Relaxed surfaces of La8WV7O32 (P1)

Miller indices refer to the conventional cell with roughly a = 8.4 Å, b = 9.9 Å, c = 9.9 Å, alpha = 85.3°, beta = 113.2°, gamma = 66.8°. A slab's termination, or an adsorbate's site, needn't be the most stable one. Unless it was free, the lattice is the bulk crystal's, which may come from another functional.

A (111) slab (24 La, 96 O, 21 V and 3 W atoms, net moment 3 μB), relaxed in r2SCAN with the first 72 atoms held:
144
Lattice="10.1184 0 0 -2.7138 13.2812 0 0 0 31.7219" pbc="T T F"
O 5.245 7.837 12.147
O 6.675 1.165 12.183
O -0.481 11.314 12.151
V 1.895 6.011 12.582
La 2.387 2.632 12.685
V 0.432 12.666 12.722
O 6.924 10.336 12.836
O 8.215 3.703 12.854
La 0.823 9.31 12.895
O 3.252 5.222 13.238
O 1.941 12.004 13.172
O 6.016 5.394 13.641
O 4.677 11.997 13.598
O 1.053 6.913 13.739
O 2.391 0.398 13.87
La 8.304 1.387 13.917
La 7.069 8.084 14.028
V 6.194 11.329 14.024
V 7.509 4.676 14.077
O 0.467 2.421 14.512
O 7.106 12.694 14.535
O 8.441 6.025 14.604
O 2.659 9.397 14.573
O 3.997 2.77 14.665
O -0.732 8.748 14.749
O 4.86 7.536 15.048
O 6.215 0.9 15.115
O 5.97 10.177 15.244
O 7.227 3.555 15.309
O 0.381 11.23 15.279
O 1.744 4.583 15.576
La 4.253 5.142 15.567
La 2.817 11.754 15.55
V 4.87 1.754 15.74
V 3.519 8.392 15.674
W 0.705 3.243 16.08
V -0.466 9.904 16.09
La 0.137 6.68 16.178
La -1.132 13.059 16.177
O 3.952 0.458 16.332
O 2.604 7.096 16.281
O 9.042 1.543 16.452
O 7.319 8.153 16.507
O -0.598 4.261 16.76
O -1.755 10.892 16.793
O 3.861 9.449 16.968
O 4.842 12.343 16.956
O 5.196 2.782 17.074
O 1.684 2.207 17.163
O 6.076 5.684 17.167
O 0.4 8.816 17.199
V 8.453 0.382 17.597
V 6.989 7.036 17.738
La 6.23 10.284 17.701
La 7.38 3.68 17.91
O 3.363 4.706 17.852
O 1.94 11.354 17.87
O 8.498 6.375 18.188
O 7.095 12.873 18.254
O 1.116 6.367 18.614
O -0.26 13.046 18.657
O 7.61 1.283 18.754
O 6.234 8.05 18.886
La 2.029 9.038 18.933
La 3.508 2.455 19.044
V 2.633 5.699 19.04
V 1.234 12.328 19.093
O 4.31 10.072 19.528
O 4.88 0.395 19.62
O 9.216 3.767 19.589
O 3.545 7.064 19.551
O 7.841 10.422 19.681
O 3.016 2.535 7.881
O 1.497 9.082 7.989
O 0.956 4.522 8.643
O -0.49 11.112 8.729
V 2.395 3.654 8.997
La 3.255 0.445 9.111
La 1.75 6.96 9.079
V 0.938 10.245 9.103
O 9.138 1.953 9.494
O 3.432 4.986 9.451
O 4.029 7.896 9.511
O 2.019 11.557 9.495
O 7.759 8.588 9.634
O 5.5 0.951 9.797
O -0.357 6.526 10.018
O -1.668 13.222 9.95
O 2.115 2.578 10.293
O 6.704 3.662 10.324
O 0.6 9.241 10.441
O 5.401 10.219 10.397
V 9.796 0.822 10.544
La 9.106 4.111 10.546
La 7.872 10.838 10.527
V 8.44 7.457 10.664
O 6.061 12.769 10.923
V 5.89 2.227 10.965
W 4.39 8.872 10.951
O 7.392 6.17 11.056
La 5.125 5.338 11.223
La 3.661 12.303 11.198
O 2.413 7.129 11.4
O 3.439 0.492 11.494
O 3.059 9.824 11.674
O 4.566 3.154 11.751
O -0.038 1.726 11.973
O 0.972 4.695 11.975
O -1.373 8.308 12.127
O 5.855 3.157 19.774
O 1.269 1.965 20.082
O -0.091 8.622 20.16
O 2.449 4.557 20.268
O 0.996 11.223 20.343
La -0.718 6.174 20.517
La -2.055 12.829 20.54
O 7.046 5.565 20.598
V -0.073 2.801 20.749
V -1.45 9.444 20.826
O 5.678 12.094 20.844
La 6.686 1.051 21.13
La 5.426 7.367 21.162
W 4.525 10.765 21.175
O 9.152 1.434 21.292
V 6.091 4.185 21.256
O 7.795 8.086 21.393
O 2.765 9.166 21.373
O 3.814 2.396 21.464
O 0.335 3.966 21.93
O 4.774 5.214 21.913
O 3.278 11.844 21.929
O 1.132 6.784 22.048
O -1.086 10.601 22.037
O 5.382 9.624 22.207
O 2.244 0.106 22.266
O 6.768 2.978 22.277
La 2.604 4.71 22.64
V 2.137 8.1 22.613
La 1.054 11.415 22.747
V 3.308 1.42 22.771
O 3.434 7.21 23.214
O 4.613 0.472 23.301
O 1.393 9.202 23.669
O 2.674 2.598 23.816

A (011) slab (16 La, 64 O, 14 V and 2 W atoms, net moment 2 μB), relaxed in r2SCAN with the first 44 atoms held:
96
Lattice="8.3388 0 0 -0.5313 11.0814 0 0 0 30.2995" pbc="T T F"
O 1.354 1.887 12.271
O 5.29 7.398 12.299
La 5.486 10.027 12.616
O 3.885 0.612 12.67
V 8.062 1.706 12.711
La 1.539 4.502 12.688
O 7.796 6.097 12.692
V 3.667 7.214 12.751
O 7.69 3.322 13.127
O 3.294 8.83 13.171
O 3.588 3.362 13.529
O 7.526 8.854 13.495
La 1.352 10.126 13.938
O 7.981 0.581 13.989
V 3.944 1.743 13.954
O 3.636 6.083 14.041
V 7.906 7.246 13.958
La 5.763 4.564 14.11
O 5.551 1.936 14.449
O 1.185 7.381 14.424
O 5.069 10.11 15.114
O 2.94 1.037 15.159
O 1.357 4.427 15.165
O 6.914 6.557 15.185
O 7.101 3.6 15.979
O 0.038 10.371 16.138
O 2.456 9.342 16.21
La 6.846 0.96 16.316
La 2.6 6.271 16.314
V 0.398 3.706 16.41
O 4.759 5.043 16.367
V 4.181 9.374 16.39
O 4.628 7.772 16.698
O 0.726 2.074 16.793
O 0.601 7.508 17.164
O 4.977 2.069 17.329
W 0.324 9.243 17.493
V 4.671 3.784 17.637
La 2.878 1.104 17.68
O 0.471 4.817 17.705
La 6.644 6.407 17.656
O 4.529 10.407 17.695
O 2.927 3.632 17.893
O 7.011 9.055 18.098
O 0.793 5.043 7.86
O 5.243 9.96 7.925
O 2.633 8.966 8.568
O 3.978 4.901 8.798
O 0.119 2.46 8.92
V -0.049 4.139 9.006
V 4.23 9.206 9.05
O 6.59 4.565 9.106
La 2.244 6.555 9.112
La 6.952 0.536 9.185
O 0.371 10.873 9.295
O 5.07 2.129 9.403
O 4.676 7.597 9.475
O 0.338 7.694 9.849
W 4.662 3.799 9.998
V 0.219 9.421 10.296
O 0.616 4.847 10.44
O 4.236 10.39 10.363
La 2.787 0.841 10.452
La 6.679 6.638 10.477
O 6.801 9.433 10.608
O 3.118 3.286 10.77
O 5.411 4.605 11.449
O 6.999 1.034 11.537
O 2.668 6.497 11.55
O 1.279 10.047 11.585
O 2.712 6.591 18.799
O 1.262 10.028 18.803
O 7.178 0.975 18.859
O 5.722 4.524 18.867
O 1.443 1.855 19.512
O 5.312 7.442 19.462
O 4.002 0.542 19.909
La 1.684 4.501 19.856
O 8.029 6.221 19.864
V 3.743 7.197 20.049
La 5.537 10.084 19.953
V 8.204 1.64 20.09
O 7.889 3.262 20.655
O 3.418 8.802 20.669
O 3.472 3.214 20.932
O 7.338 8.813 20.943
O 3.729 5.906 21.134
O 8.212 0.391 21.223
La 5.762 4.343 21.205
V 3.918 1.571 21.299
V 7.824 7.172 21.287
La 1.325 9.91 21.303
O 5.499 1.82 21.808
O 1.019 7.519 21.91
O 2.916 0.659 22.348
O 6.794 6.212 22.255

A (100) slab (16 La, 64 O, 14 V and 2 W atoms, net moment 2 μB), relaxed in r2SCAN with the first 36 atoms held:
96
Lattice="9.9234 0 0 -0.734 9.9654 0 0 0 29.1142" pbc="T T F"
V 9.31 8.199 12.376
V 4.755 3.227 12.548
La 6.946 5.741 12.585
O 7.62 8.242 12.696
O 3.299 8.895 12.841
La 2.406 0.814 12.871
O 3.07 3.227 12.934
O 8.678 3.89 12.919
La 1.137 4.783 13.075
La 5.671 9.806 13.12
V 3.414 7.216 13.2
V 8.776 2.208 13.251
O 0.34 8.751 13.659
O 5.825 3.797 13.75
O 5.015 7.055 13.763
O 0.445 2.02 13.859
O 2.366 6.703 14.435
O 7.72 1.704 14.478
O 4.921 1.175 14.636
O -0.26 6.011 14.848
O 6.963 5.966 15.234
O 2.308 0.579 15.343
O 1.612 4.008 15.394
O 6.196 9.028 15.45
V 3.981 0.505 15.978
La 6.199 2.846 16.055
W 8.482 5.596 16.099
La 1.038 8.046 16.079
O 4.359 4.567 16.18
O 8.958 9.514 16.249
O 3.304 8.733 16.35
O 8.61 3.832 16.369
La 0.535 1.961 16.471
La 4.982 7.037 16.481
V 2.695 4.531 16.612
V 7.291 9.508 16.68
O 3.993 0.084 7.901
O 8.483 4.986 7.913
O 0.392 9.666 8.374
O 5.725 4.389 8.536
O 5.063 7.501 8.484
O 0.478 2.574 8.606
V 7.37 4.239 8.939
W 2.035 9.301 8.93
O 2.078 7.48 9.107
O 7.495 2.504 9.199
O 7.771 8.111 9.245
O 3.162 3.184 9.389
La -0.36 6.506 9.406
La 5.137 1.8 9.504
V 6.078 8.143 9.633
La 9.141 0.751 9.711
La 3.947 5.665 9.737
V 1.471 3.136 9.805
O 5.839 9.83 9.98
O 1.154 4.791 10.243
O 7.78 5.163 10.342
O 3.142 0.209 10.429
O 5.617 7.172 10.979
O -0.151 9.121 11.041
O 1.028 2.101 11.099
O 5.216 4.345 11.255
O 5.068 1.579 11.862
O 2.95 6.169 11.929
O 8.311 1.151 11.975
O -0.347 6.537 11.962
O 4.632 1.572 17.243
O 7.76 1.12 17.327
O 2.375 6.101 17.291
O 9.158 6.717 17.339
O 2.377 3.313 17.735
O 6.722 5.411 17.807
O 6.97 8.342 17.848
O 1.919 0.482 18.061
O 9.724 2.607 18.749
O 4.426 7.54 18.784
O 6.364 2.93 19.125
V 6.096 4.622 19.241
O 1.005 7.913 19.263
La 3.713 2.05 19.397
O 4.382 4.635 19.451
V 0.735 9.609 19.485
La 8.302 7.129 19.594
La 7.868 1.183 19.843
La 2.531 6.132 19.815
O 8.947 9.6 19.816
O 0.027 5.282 19.948
O 5.4 0.273 19.958
V 0.22 3.548 20.139
V 4.806 8.502 20.181
O 1.9 3.463 20.486
O 6.912 5.353 20.486
O 2.414 0.375 20.633
O 6.456 8.366 20.618
O 9.075 2.78 21.206
O 3.695 7.752 21.212

A (-111) slab (24 La, 96 O, 21 V and 3 W atoms, net moment 3 μB), relaxed in r2SCAN with the first 72 atoms held:
144
Lattice="10.2372 0 0 2.548 13.314 0 0 0 31.6353" pbc="T T F"
O 8.807 0.179 12.07
O 4.329 3.706 12.09
O 10.05 6.888 12.132
V 7.911 1.612 12.623
La 8.601 4.763 12.65
La 9.925 11.688 12.684
O 2.585 6.136 12.765
W 9.166 8.289 12.808
O 3.925 12.784 12.771
O 6.362 0.809 13.024
O 7.461 7.844 13.1
O 3.641 1.123 13.524
O 4.817 7.82 13.49
O 8.759 2.698 13.733
La 2.604 3.867 13.872
V 3.331 7.12 13.947
O 9.997 9.412 13.924
V 2.122 0.455 13.957
La 3.854 10.516 13.954
O 6.868 5.113 14.45
O 1.245 1.814 14.534
O 2.427 8.471 14.513
O 8.203 11.734 14.482
O 11.786 11.386 14.599
O 10.547 4.59 14.677
O 9.146 6.961 14.915
O 4.732 3.207 14.984
O 6.024 9.881 15.048
O 3.644 5.953 15.142
O 4.969 12.606 15.154
O 7.91 0.34 15.282
La 5.46 0.792 15.372
La 6.611 7.441 15.495
V 6.073 4.089 15.58
V 7.395 10.734 15.627
V 10.023 5.755 15.8
V 11.434 12.421 15.912
La 9.47 2.389 16.002
O 7.034 2.802 16.111
La 10.951 9.086 16.211
O 8.373 9.486 16.21
O 2.433 3.854 16.436
O 3.417 10.574 16.421
O 10.191 0.022 16.525
O 11.311 6.579 16.522
O 9.109 4.796 16.897
O 5.745 5.128 16.9
O 7.068 11.817 16.913
O 4.823 7.894 17.015
O 10.582 11.421 17.036
O 3.518 1.289 17.078
La 3.393 6.089 17.629
V 3.927 9.327 17.569
La 4.617 12.477 17.596
O 6.29 0.537 17.711
O 7.631 7.185 17.717
W 2.634 2.69 17.754
O 0.929 2.245 18.045
O 2.378 8.524 17.969
O 8.522 2.221 18.435
O 9.894 8.838 18.469
O 4.775 10.413 18.679
La 8.857 11.582 18.817
V 7.036 1.521 18.892
O 3.465 3.813 18.87
La 7.559 4.917 18.899
V 8.375 8.17 18.902
O 1.671 6.135 19.427
O 2.884 12.828 19.395
O 6.132 2.871 19.458
O 5.254 5.787 19.544
O 7.499 9.528 19.48
O 7.993 4.92 7.919
O 9.278 11.58 7.858
O 10.073 6.844 8.617
O 8.763 0.209 8.688
V 8.628 6.038 9.018
V 9.863 12.688 9.008
La 9.106 9.487 9.065
La 7.848 2.81 9.171
O 6.271 0.702 9.472
O 1.754 4.275 9.46
O 7.609 7.397 9.483
O 2.914 10.957 9.47
O 5.554 3.506 9.709
O 6.853 10.085 9.776
O 10.04 2.227 10.023
O 11.231 8.869 9.98
O 5.422 12.572 10.245
O 8.983 4.947 10.297
O 4.165 5.935 10.286
O 10.129 11.558 10.273
La 1.726 6.444 10.422
V 2.366 9.78 10.529
La 2.953 13.129 10.506
V 1.179 3.135 10.556
O 3.447 8.459 10.766
O 2.27 1.87 10.925
V 5.124 4.655 10.894
V 6.312 11.281 10.897
La 5.766 7.926 11.062
La 4.637 1.249 11.189
O 7.468 2.875 11.482
O 6.434 5.574 11.54
O 8.967 9.448 11.497
O 7.622 12.105 11.618
O 0.886 4.054 11.979
O 5.423 10.301 12.012
O 2.1 10.606 12.004
O 6.557 12.355 19.53
O 2.553 1.36 19.959
O 9.785 4.296 20.006
O 10.995 10.961 19.953
O 7.298 0.342 20.091
O 8.677 7.023 20.098
La 11.717 8.51 20.273
La 10.316 1.879 20.397
O 3.86 8.008 20.429
V 11.143 5.152 20.636
V 12.342 11.832 20.577
V 3.505 0.129 20.747
V 4.95 6.778 20.928
La 5.486 10.134 20.857
La 4.474 3.514 21.149
O 3.053 10.504 21.119
O 1.85 3.848 21.223
O 7.19 4.977 21.311
O 8.432 11.455 21.357
O 4.774 0.981 21.535
O 6.233 7.775 21.538
O 10.707 6.332 21.789
O 5.217 12.423 21.78
O 11.892 12.956 21.769
O 4.282 5.715 22.043
O 8.676 2.338 22.072
O 10.141 9.152 22.167
La 7.069 0.593 22.422
La 8.365 6.9 22.451
V 7.689 3.79 22.573
W 9.015 10.449 22.707
O 6.193 2.838 22.813
O 7.654 9.511 23.333
O 8.376 4.983 23.633
O 9.656 11.703 23.793
